Relaxed point defects in Y2MoO6 (C2/c)

Each is one defect in a periodic cell, named by the atoms that it adds and removes. Nearby atoms may have rearranged, and its site needn't be the most stable one. Unless it was free, the lattice is the bulk crystal's, which may come from another functional.

One interstitial As atom (AsMo8O48Y16, charge -3), loosely relaxed in r2SCAN:
73
Lattice="6.4956 5.5154 5.0863 -6.4956 5.5154 -5.0863 -3.3945 0 10.1542" pbc="T T T"
Y -4.361 4.296 -3.254
O -5.973 5.381 -2.245
O -3.252 6.158 -1.897
O -3.274 3.38 -1.38
Y -5.223 6.819 -0.734
O -1.535 8.005 -0.728
O -0.958 2.694 -0.576
O -1.295 5.283 -0.008
Mo -2.558 4.023 0.174
O -6.781 5.69 0.295
O -4.03 4.942 0.592
Y -0.422 1.325 1.177
Y -0.425 7.028 1.223
O -2.192 3.091 1.654
As -3.65 7.722 1.679
O -1.954 8.612 1.833
Y -5.981 4.284 1.996
Mo 1.853 3.994 2.16
O 0.646 5.248 2.368
O -1.764 5.979 2.838
O 0.253 2.64 2.878
O -7.73 5.278 2.862
O -5.349 6.255 2.972
O -3.754 4.33 3.243
O 0.572 8.053 3.173
Mo -3.515 6.276 3.567
Y -1.208 9.867 3.711
O 2.449 3.374 3.788
Y -1.329 3.998 3.751
O -5.453 2.885 4.095
O 2.479 6.343 4.312
Y -6.963 6.858 4.406
O -2.704 2.49 4.612
O 5.157 5.471 4.581
Mo 0.929 7.196 4.754
O -3.424 7.644 4.769
O -0.15 5.853 5.014
Mo -4.374 4.083 5.153
O -2.686 5.129 5.265
O -8.558 5.793 5.404
O -0.641 8.445 5.441
Y 3.49 4.603 5.525
O -5.873 5.022 5.64
O -0.034 3.056 5.724
Y -2.058 1.172 6.288
O 1.626 7.819 6.339
Y -2.072 7.018 6.434
O -5.956 7.852 6.4
O -4.076 3.279 6.858
O 1.584 5.074 6.936
O 4.293 5.862 7.175
O -3.636 8.474 7.239
Mo 0.213 3.962 7.287
O -1.108 5.154 7.493
O -3.868 5.935 7.627
O -1.478 2.607 7.932
Mo -5.164 7.137 7.887
O -1.14 7.957 8.237
Y 2.621 6.804 8.294
Y -2.911 4.097 8.71
O 0.734 3.345 8.889
Y -2.971 9.879 8.857
O 0.701 5.948 9.528
O 3.461 5.188 9.671
Mo -0.64 7.145 9.802
O -2.001 5.953 9.962
O -2.384 8.528 10.552
O -1.876 3.155 10.733
Y 1.857 4.202 10.748
O -0.204 7.726 11.46
O -0.063 4.952 12.012
O 2.62 5.768 12.19
Y 1.1 6.972 13.142
